Relaxed structures: amorphous La87Zr13 oxide

A learned potential made each cell by melting and quenching, and DFT then relaxed it at 0 K.

A cell of the glass, with its volume free (La34O61Zr5), relaxed in r2SCAN+rVV10:
100
Lattice="11.7231 0 0 0 11.7231 0 0 0 11.7231" pbc="T T T"
O 1.911 5.304 0.121
O 7.458 11.597 0.191
La 0.428 3.042 0.272
O 7.679 8.95 0.334
O 2.862 2.817 0.386
O 2.271 10.089 0.36
Zr 6.215 1.467 0.6
O 4.983 8.847 0.645
O 10.32 1.564 0.853
La 6.532 6.944 0.911
La 0.1 11.007 1.036
Zr 3.65 4.657 1.09
O 7.955 4.696 1.267
O 4.609 0.248 1.435
O 5.191 3.117 1.39
La 0.713 6.817 1.431
O 10.322 7.629 1.476
O 2.935 7.153 2.056
La 7.552 10.416 2.117
O 5.15 5.656 2.303
La 3.535 9.744 2.255
O 1.266 0.885 2.427
O 11.584 4.459 2.39
O 7.224 1.408 2.546
O 9.839 10.92 2.518
La 9.59 5.553 2.711
La 3.407 1.828 2.755
O 2.831 4.411 3.029
O 7.913 7.348 2.967
La 9.669 1.623 3.141
O 1.097 9.514 3.056
La 6.54 3.918 3.164
La 10.131 8.911 3.622
Zr 3.76 6.194 3.762
O 6.021 10.086 3.926
O 8.78 3.821 4.165
O 4.953 2.584 4.28
O 11.269 6.868 4.366
O 3.899 8.181 4.369
O 3.554 11.464 4.355
La 1.13 11.652 4.601
La 0.773 4.295 4.695
La 6.405 0.873 4.878
O 5.352 5.47 4.862
O 8.553 0.34 5.013
O 11.195 1.548 4.978
La 6.904 7.316 4.991
La 1.396 8.219 5.182
O 2.47 5.907 5.369
Zr 4.606 9.876 5.394
O 11.399 9.898 5.361
O 8.629 8.844 5.567
O 2.133 2.678 5.872
La 4.33 3.749 6.224
O 2.849 9.721 6.428
O 6.697 2.648 6.514
O 8.141 6.124 6.602
O 5.686 8.517 6.621
La 10.152 11.68 6.596
La 8.848 3.841 6.684
O 11.211 4.417 6.732
O 5.426 11.314 6.689
La 10.196 7.608 6.915
O 0.803 0.12 7.348
La 3.213 0.302 7.445
La 7.499 10.001 7.371
La 3.593 7.446 7.614
O 0.809 7.886 7.576
La 0.424 2.492 7.755
O 4.795 5.381 7.939
O 10.134 9.784 8.028
O 9.915 1.866 8.123
O 4.105 2.377 8.261
La 6.888 6.434 8.672
La 6.514 2.008 8.799
O 7.61 11.693 8.949
O 7.779 4.197 8.976
O 9.905 6.793 8.975
La 0.577 9.913 9.005
O 7.552 8.691 9.17
O 2.836 10.808 9.243
O 2.561 6.335 9.274
La 0.272 5.893 9.447
O 1.269 3.678 9.505
O 4.718 8.224 9.469
La 3.487 4.26 9.681
La 9.431 0.692 10.515
La 6.138 10.008 10.542
O 5.26 0.927 10.567
O 7.795 6.271 10.817
La 9.555 8.247 10.816
O 10.538 10.41 10.847
O 0.72 0.876 10.866
O 0.505 7.782 10.874
Zr 8.474 4.369 10.977
O 10.439 4.498 11.027
La 2.983 0.452 11.14
O 7.584 2.479 11.063
La 3.177 7.763 11.094
O 4.644 5.672 11.34

A cell of the glass, with its volume free (La34O61Zr5), relaxed in r2SCAN+rVV10:
100
Lattice="11.8492 0 0 0 11.8492 0 0 0 11.8492" pbc="T T T"
La 7.057 2.212 0.109
O 2.007 3.807 0.184
O 5.771 9.302 0.377
O 3.041 9.731 0.399
Zr 4.434 11.183 0.401
O 11.534 0.595 0.648
O 8.005 4.587 0.611
O 6.512 11.699 0.591
O 10.738 6.374 0.72
O 8.516 9.833 0.725
O 2.892 0.694 0.931
O 11.656 9.333 0.933
O 5.012 2.565 0.992
O 5.435 6.491 1.116
La 3.944 4.731 1.353
O 2.311 6.73 1.499
O 8.797 1.755 1.567
La 1.028 2.23 1.57
La 10.099 3.952 1.621
La 4.028 8.3 1.919
Zr 6.909 10.168 2.118
La 10.253 11.238 2.218
La 7.439 6.229 2.388
La 11.823 7.582 2.359
O 4.98 10.896 2.601
O 11.841 3.845 3.101
La 4.009 1.248 3.175
O 6.402 8.507 3.198
O 3.334 3.677 3.349
O 8.611 4.322 3.354
O 9.563 7.172 3.538
O 8.097 10.925 3.521
O 1.645 1.262 3.584
O 5.758 5.491 3.85
O 11.376 9.611 3.761
O 2.919 9.033 3.919
O 10.358 0.775 4.031
La 8.273 1.966 4.024
O 5.85 2.226 4.286
La 1.467 10.915 4.402
Zr 4.796 3.985 4.83
La 1.406 3.429 4.982
La 10.013 5.333 4.972
La 9.354 9.112 5.039
La 5.147 9.976 5.067
O 3.684 11.738 5.163
La 2.451 7.275 5.394
O 0.577 5.674 5.518
O 9.643 3.158 5.735
O 3.461 2.652 5.812
O 3.809 5.483 5.937
La 6.121 6.67 6
La 10.62 1.05 6.38
O 8.247 5.751 6.405
O 4.354 8.297 6.377
O 7.386 8.822 6.399
O 0.734 11.416 6.482
O 7.676 1.227 6.571
O 5.923 3.871 6.614
La 5.313 1.433 6.678
O 9.77 10.711 6.804
O 10.291 7.853 6.909
O 0.717 2.425 7.095
O 1.468 8.173 7.154
O 5.374 11.002 7.236
La 8.168 3.535 7.536
La 2.285 0.798 7.771
La 0.059 6.372 7.783
La 7.684 10.934 7.798
La 11.725 9.755 8.024
La 8.36 7.416 8.25
La 4.119 4.717 8.273
O 6.037 6.299 8.318
O 10.091 1.864 8.582
O 4.08 2.389 8.566
La 3.94 9.311 8.558
O 9.929 5.128 8.779
O 1.989 10.59 8.948
O 1.67 5.026 8.967
La 0.097 3.248 9.264
O 6.126 9.198 9.525
O 8.732 9.435 9.614
O 0.076 7.66 9.778
O 1.402 1.461 9.936
O 7.664 3.553 9.895
O 3.547 7.491 9.982
O 7.735 0.165 10.076
O 11.114 10.758 10.108
O 4.31 11.838 10.437
La 9.954 0.818 10.583
Zr 8.952 4.84 10.616
O 8.257 6.771 10.566
O 4.344 4.79 10.681
La 5.718 6.893 10.654
La 3.527 2.311 10.817
La 1.829 6.378 10.947
Zr 7.224 10.213 10.894
O 10.41 3.405 11.158
La 10.212 8.405 11.211
La 1.275 10.987 11.238

A cell of the glass, with its volume free (La34O61Zr5), relaxed in r2SCAN+rVV10:
100
Lattice="11.703 0 0 0 11.703 0 0 0 11.703" pbc="T T T"
La 3.241 1.862 0.102
La 10.038 8.339 0.22
Zr 8.08 5.677 0.333
O 7.702 7.789 0.321
O 10.692 3.024 0.414
O 8.027 3.604 0.406
La 6.849 1.558 0.515
La 2.129 8.347 0.526
La 11.277 0.795 0.594
La 11.633 5.203 0.711
O 2.339 5.193 0.839
La 4.782 5.568 0.796
La 5.81 9.556 1.273
O 0.546 10.262 1.288
O 4.131 11.353 1.386
O 4.172 7.828 1.47
O 1.531 1.549 1.73
O 9.519 5.878 1.849
O 0.058 7.547 1.824
O 4.715 2.701 1.87
O 6.949 11.404 2.014
O 6.854 5.682 2.061
La 9.347 3.454 2.505
O 9.507 9.312 2.48
O 10.282 1.29 2.723
La 2.346 11.289 2.849
La 2.546 3.78 2.935
O 0.165 4.168 2.881
O 7.453 2.164 3.008
O 4.293 5.214 3.014
Zr 11.539 9.216 3.04
La 8.01 7.396 3.423
O 1.94 8.894 3.429
La 5.315 0.883 3.48
O 6.037 8.66 3.49
La 8.671 11.51 3.466
La 6.231 4.172 3.874
La 3.922 7.383 3.866
O 0.223 11.009 4.131
O 2.544 1.743 4.296
La 0.173 1.891 4.39
La 11.675 5.935 4.477
O 8.57 4.856 4.625
O 2.186 5.548 4.7
O 11.112 8.293 4.847
O 3.918 10.966 4.78
O 6.92 11.557 4.961
O 5.317 2.452 5.327
O 5.592 5.978 5.268
O 11.41 3.905 5.502
O 7.867 8.254 5.608
O 9.537 1.867 5.84
La 1.482 9.554 5.872
La 5.677 9.74 5.97
O 3.416 8.085 6.096
La 3.349 1.031 6.402
Zr 9.619 4.057 6.401
La 3.657 5.049 6.556
O 0.706 1.353 6.721
La 7.141 1.463 6.736
O 9.955 6.104 6.752
La 7.237 6.222 6.854
La 9.73 8.738 6.921
O 11.313 10.537 7.1
Zr 10.482 0.614 7.212
O 7.71 3.882 7.293
O 5.361 0.114 7.414
O 8.714 11.24 7.41
O 2.571 10.688 7.686
O 3.472 3.002 7.773
O 0.576 8.194 7.881
O 5.286 5.692 8.104
O 10.608 3.786 8.2
O 2.092 5.647 8.323
O 5.169 9.009 8.261
La 2.993 8.022 8.433
O 8.187 7.853 8.519
La 1.154 2.701 8.639
La 11.314 6.149 8.803
O 10.719 1.007 9.142
La 5.645 3.575 9.237
O 7.581 1.794 9.285
La 0.764 10.615 9.324
La 4.504 11.054 9.455
La 6.353 7.748 9.833
La 8.402 11.156 9.771
La 9.432 2.994 10.14
O 1.698 0.991 10.2
O 0.715 4.282 10.257
O 2.659 9.627 10.312
O 10.359 9.905 10.346
Zr 2.45 5.406 10.369
O 3.792 6.938 10.519
O 5.113 1.428 10.559
O 3.846 3.969 10.66
O 6.513 5.419 10.701
O 0.904 6.967 10.749
O 6.379 10.143 10.66
O 9.747 5.876 10.775
O 8.963 0.772 11.575

A cell of the glass, with its volume free (La34O61Zr5), relaxed in r2SCAN+rVV10:
100
Lattice="12.0207 0 0 0 12.0207 0 0 0 12.0207" pbc="T T T"
O 5.588 6.109 0.252
O 2.982 2.73 0.352
La 7.582 5.038 0.948
Zr 11.11 9.351 0.936
O 6.313 3.107 0.982
La 1.014 6.584 0.951
La 3.015 0.212 1.084
La 10.173 0.563 1.335
La 4.493 8.022 1.299
La 6.317 11.246 1.307
O 0.795 0.749 1.44
La 0.711 3.098 1.362
O 6.747 8.775 1.399
La 4.144 4.284 1.643
O 4.005 10.189 1.978
O 8.02 0.647 2.207
O 3.056 6.373 2.277
O 11.133 7.798 2.362
O 0.24 5.131 2.615
O 10.954 10.639 2.591
Zr 6.912 2.276 2.786
O 8.638 3.615 2.91
O 7.75 6.287 2.922
O 5.404 0.915 3.012
O 11.021 2.062 3.068
O 2.543 3.498 3.176
La 10.166 5.727 3.361
O 5.513 3.703 3.516
O 2.713 12.007 3.535
La 7.676 8.491 3.559
O 6.032 10.135 3.838
La 0.535 0.406 4.087
Zr 4.033 10.553 4.088
La 3.854 2.006 4.477
Zr 9.753 2.583 4.528
La 2.143 5.727 4.485
La 10.984 9.057 4.502
O 7.786 1.97 4.912
La 6.483 5.357 4.911
O 9.608 7.166 5.059
O 8.798 10.028 5.12
O 3.288 9.071 5.178
O 10.458 4.259 5.335
O 0.606 7.363 5.349
La 7.052 11.554 5.402
O 4.286 5.847 5.546
O 6.648 7.616 5.487
O 0.208 10.743 5.616
O 4.631 11.784 5.613
O 10.842 1.35 5.737
O 1.974 1.349 5.96
O 4.805 2.467 6.526
O 1.768 4.706 6.613
La 11.186 6.205 6.891
La 4.783 8.28 6.892
La 1.305 9.142 6.943
La 0.513 2.741 7.117
O 6.655 4.644 7.071
La 8.402 8.468 7.053
O 10.794 8.923 7.082
O 6.427 9.934 7.251
La 7.11 2.309 7.37
La 10.554 11.577 7.359
O 8.251 0.17 7.461
La 4.066 4.438 7.484
La 3.555 0.541 7.617
O 3.245 9.943 8.093
O 9.466 6.741 8.363
O 11.698 4.489 8.557
O 3.677 6.757 8.568
O 11.444 1.343 8.699
O 0.698 7.407 8.707
O 5.587 1.055 8.822
O 2.81 2.607 8.783
O 8.42 3.16 8.99
O 0.257 10.455 8.971
La 7.685 5.369 9.059
O 8.799 9.622 9.117
La 6.958 11.165 9.187
O 6.43 7.367 9.352
La 1.575 5.439 9.544
La 10.856 8.652 9.613
O 5.178 4.629 9.781
La 10.386 3.584 10.233
La 2.553 9.302 10.242
Zr 4.749 6.606 10.309
La 0.313 0.27 10.568
La 4.651 2.331 10.645
O 2.411 11.436 10.955
O 4.698 8.633 11.095
O 8.827 5.161 11.151
O 2.835 6.628 11.275
La 7.604 8.507 11.251
O 7.442 10.715 11.407
O 0.402 4.851 11.527
O 10.805 10.982 11.74
O 11.031 2.092 11.819
O 5.029 0.505 11.904
O 9.811 8.304 11.857
O 0.739 8.771 11.981

A cell of the glass, with its volume free (La34O61Zr5), relaxed in r2SCAN+rVV10:
100
Lattice="11.9299 0 0 0 11.9299 0 0 0 11.9299" pbc="T T T"
O 3.227 9.592 0.026
O 10.716 10.449 0.321
O 4.547 2.461 0.742
O 5.591 7.039 0.735
O 11.833 7.237 0.678
La 11.234 0.618 0.826
La 2.745 0.855 0.771
La 7.705 2.418 0.991
La 4.925 4.759 0.975
La 1.579 5.7 1.118
O 8.376 7.562 1.559
O 1.353 11.002 1.676
O 6.522 9.788 1.84
La 9.208 9.859 1.938
La 9.936 5.795 2.043
O 8.128 0.364 2.081
O 0.814 1.98 2.103
O 4.317 11.841 2.325
La 3.268 9.697 2.44
O 8.96 3.704 2.722
O 2.631 7.271 2.7
O 2.846 4.12 2.763
O 0.146 5.071 2.919
La 6.451 7.683 2.879
O 10.545 11.91 2.94
O 5.586 5.374 3.107
La 4.363 2.253 3.428
O 10.61 8.481 3.442
O 6.667 2.375 3.47
Zr 0.978 3.338 3.649
La 6.401 11.391 3.576
La 9.277 1.677 3.963
O 8.359 6.426 4.114
La 0.832 7.777 4.145
La 0.435 11.92 4.198
O 8.205 9.568 4.362
O 1.756 10.021 4.402
O 2.275 1.611 4.543
La 7.112 4.465 4.542
O 4.8 9.592 4.451
La 3.563 5.689 4.561
O 11.358 2.545 4.744
Zr 9.481 7.826 4.978
O 4.975 0.634 5.09
O 7.889 0.474 5.449
O 1.658 4.348 5.424
O 4.692 3.628 5.573
O 5.621 6.558 5.645
O 11.112 6.769 5.564
O 2.508 7.452 5.779
La 3.285 11.287 5.776
O 10.646 11.219 5.907
Zr 8.552 10.603 6.207
La 5.036 8.583 6.577
La 6.243 1.644 6.74
La 11.579 4.714 6.748
La 2.703 2.588 6.794
O 9.171 8.659 6.774
O 7.384 3.825 6.879
O 6.745 10.14 7.021
O 1.237 0.327 7.135
La 5.543 5.313 7.645
O 3.303 9.866 7.675
O 4.096 0.907 7.834
La 1.569 8.198 7.847
Zr 11.308 11.557 7.797
O 0.551 6.173 8.196
O 9.15 11.079 8.189
O 1.127 3.372 8.264
O 3.897 6.907 8.417
O 4.154 3.726 8.642
O 10.521 1.141 8.842
O 7.356 1.724 8.841
O 10.403 4.392 8.852
O 0.389 10.197 8.902
O 7.229 6.056 9.036
La 8.102 9.035 8.998
La 8.265 3.997 9.233
La 2.595 11.573 9.193
La 2.366 5.152 9.406
Zr 8.636 0.53 9.912
La 11.726 2.703 10.058
O 1.637 7.714 10.209
La 5.217 2.192 10.272
La 11.095 6.359 10.341
O 9.406 7.822 10.348
O 6.112 8.842 10.292
O 8.151 10.704 10.691
O 4.127 0.238 10.823
La 4.102 7.815 10.77
O 1.132 0.809 10.918
O 0.718 4.603 11.089
O 6.93 0.978 11.267
O 9.579 1.797 11.293
O 6.645 4.035 11.309
La 7.583 6.708 11.388
O 3.404 5.595 11.464
O 9.417 5.254 11.733
La 0.707 9.343 11.693
La 6.01 10.772 11.72

A cell of the glass, with its volume free (La34O61Zr5), relaxed in r2SCAN+rVV10:
100
Lattice="11.8976 0 0 0 11.8976 0 0 0 11.8976" pbc="T T T"
La 3.803 7.869 0.038
O 6.772 3.493 0.194
La 9.384 4.177 0.322
La 4.677 2.176 0.423
O 9.552 0.153 0.622
Zr 1.364 1.331 0.596
La 7.367 10.943 0.643
O 2.319 3.09 1.105
O 11.34 2.221 1.175
O 1.826 9.155 1.152
La 11.17 10.168 1.165
O 5.66 6.04 1.291
O 5.402 9.267 1.37
O 11.18 7.76 1.472
O 1.185 5.631 1.639
O 5.444 0.357 1.674
O 8.637 9.205 1.834
O 8.576 6.054 1.887
La 3.59 10.857 1.951
La 3.487 4.889 2.251
Zr 1.242 7.583 2.263
O 1.811 0.602 2.412
Zr 9.871 1.176 2.446
O 9.038 3.14 2.455
La 6.681 7.768 2.515
O 4.95 3.091 2.654
La 6.953 4.337 2.764
O 8.092 0.328 2.937
La 0.117 3.75 2.908
O 3.163 7.162 2.883
O 10.675 11.312 3.166
La 10.077 7.018 3.386
La 6.029 1.031 3.847
O 0.334 8.041 3.977
O 4.019 11.63 4.03
O 2.043 3.993 4.102
O 10.892 2.029 4.278
La 8.795 10.382 4.256
O 10.827 5.048 4.401
O 5.954 6.312 4.382
La 2.574 1.583 4.52
O 8.343 8.068 4.454
O 7.092 3.112 4.714
O 6.722 11.102 5.254
La 3.851 6.864 5.403
La 9.344 3.532 5.484
O 3.302 9.046 5.723
O 1.586 11.452 5.715
O 4.569 1.633 5.918
La 1.068 9.101 5.944
La 7.32 7.244 6.345
La 11.597 0.593 6.358
La 1.048 4.605 6.362
O 9.783 10.985 6.358
La 4.137 11.072 6.353
O 1.391 2.307 6.514
La 5.801 3.562 6.615
O 3.783 4.847 6.649
O 7.99 5.103 6.721
O 1.566 6.872 6.837
O 10.753 4.101 7.282
La 7.629 11.765 7.292
O 5.227 7.346 7.408
O 7.557 2.231 7.537
O 7.755 9.184 7.636
O 0.287 9.161 8.153
O 5.607 11.094 8.369
O 2.893 11.597 8.579
O 0.103 0.313 8.693
La 2.123 2.004 8.721
La 9.797 9.658 8.737
O 1.742 4.563 8.82
La 9.161 4.959 8.781
La 3.834 5.794 8.806
O 9.833 7.201 8.783
La 0.295 6.94 8.976
O 5.98 4.408 9.294
La 6.152 8.884 9.277
O 8.869 11.883 9.287
O 4.368 1.901 9.665
La 7.015 2.183 9.793
La 1.344 10.317 9.93
Zr 4.428 11.734 9.947
O 9.168 2.993 10.283
O 2.173 7.097 10.339
La 10.578 1.069 10.425
O 5.297 7.031 10.405
O 3.997 9.775 10.546
O 0.911 2.385 10.672
O 7.943 9.205 10.726
O 11.061 9.204 10.749
O 11.008 5.47 10.907
O 8.04 5.766 10.922
O 6.161 0.351 10.962
La 1.38 4.63 11.233
Zr 6.055 5.269 11.215
O 3.929 4.823 11.497
La 9.426 7.597 11.581
O 0.374 11.628 11.623
O 3.107 0.399 11.705
